Relaxed crystal structures

KSiH3 (Pnma), relaxed in PBE:
{"group": "Pnma", "cell": {"a": 8.887, "b": 5.42, "c": 6.899}, "sites": [["K", "4c", 0.1859, 0.25, 0.1546], ["Si", "4c", 0.0473, 0.25, 0.6501], ["H", "4c", 0.3772, 0.25, 0.8045], ["H", "8d", 0.0811, 0.043, 0.8004]]}

KBH4 (P42/nmc), relaxed in PBE:
{"group": "P4_2/nmc", "origin": 1, "cell": {"a": 4.753, "c": 6.672}, "sites": [["K", "2a", 0, 0, 0], ["B", "2b", 0, 0, 0.5], ["H", "8g", 0, 0.2114, 0.6063]]}

K2SiH6 (Fm-3m), relaxed in PBE:
{"group": "Fm-3m", "cell": {"a": 7.86}, "sites": [["K", "8c", 0.25, 0.25, 0.25], ["Si", "4a", 0, 0, 0], ["H", "24e", 0.2056, 0, 0]]}

BaSiH6 (C2/c), relaxed in PBE:
{"group": "C2/c", "cell": {"a": 8.811, "b": 4.758, "c": 8.782, "beta": 104.52}, "sites": [["Ba", "4e", 0, 0.3483, 0.25], ["Si", "4c", 0.25, 0.25, 0], ["H", "8f", 0.1687, 0.5286, 0.0471], ["H", "8f", 0.4203, 0.346, 0.1028], ["H", "8f", 0.2767, 0.4116, 0.8494]]}

CaSiH6 (C2/c), relaxed in PBE:
{"group": "C2/c", "cell": {"a": 8.234, "b": 4.212, "c": 8.19, "beta": 101.59}, "sites": [["Ca", "4e", 0, 0.4096, 0.25], ["Si", "4c", 0.25, 0.25, 0], ["H", "8f", 0.1436, 0.5542, 0.0322], ["H", "8f", 0.4151, 0.4033, 0.1101], ["H", "8f", 0.2843, 0.411, 0.8337]]}

CaSiH6 (R-3), relaxed in PBE:
{"group": "R-3", "cell": {"a": 6.418, "c": 5.905}, "sites": [["Ca", "3b", 0, 0, 0.5], ["Si", "3a", 0, 0, 0], ["H", "18f", 0.1304, 0.2302, 0.162]]}

YbSiH6 (C2/c), relaxed in PBE:
{"group": "C2/c", "cell": {"a": 8.136, "b": 4.158, "c": 8.133, "beta": 101.25}, "sites": [["Yb", "4e", 0, 0.4292, 0.25], ["Si", "4c", 0.25, 0.25, 0], ["H", "8f", 0.1423, 0.5623, 0.0313], ["H", "8f", 0.4172, 0.4087, 0.1102], ["H", "8f", 0.2854, 0.4089, 0.8303]]}

SrSiH6 (C2/c), relaxed in PBE:
{"group": "C2/c", "cell": {"a": 8.557, "b": 4.43, "c": 8.53, "beta": 102.08}, "sites": [["Sr", "4e", 0, 0.386, 0.25], ["Si", "4c", 0.25, 0.25, 0], ["H", "8f", 0.1511, 0.5406, 0.0358], ["H", "8f", 0.4125, 0.3854, 0.1068], ["H", "8f", 0.2828, 0.413, 0.8426]]}

SrSiH8 (P-31c), relaxed in PBE:
{"group": "P-31c", "cell": {"a": 6.005, "c": 6.297}, "sites": [["Sr", "2d", "2/3", "1/3", 0.25], ["Si", "2c", "1/3", "2/3", 0.25], ["H", "12i", 0.5531, 0.6705, 0.3977], ["H", "4e", 0, 0, 0.1902]]}

KMgH3 (Pm-3m), relaxed in PBE:
{"group": "Pm-3m", "cell": {"a": 4.024}, "sites": [["K", "1a", 0, 0, 0], ["Mg", "1b", 0.5, 0.5, 0.5], ["H", "3c", 0, 0.5, 0.5]]}

SrSiH8 (I-4m2), relaxed in PBE:
{"group": "I-4m2", "cell": {"a": 5.11, "c": 7.474}, "sites": [["Sr", "2c", 0, 0.5, 0.25], ["Si", "2a", 0, 0, 0], ["H", "4e", 0, 0, 0.2145], ["H", "8g", 0.2224, 0.2224, 0], ["H", "4f", 0, 0.5, 0.6996]]}
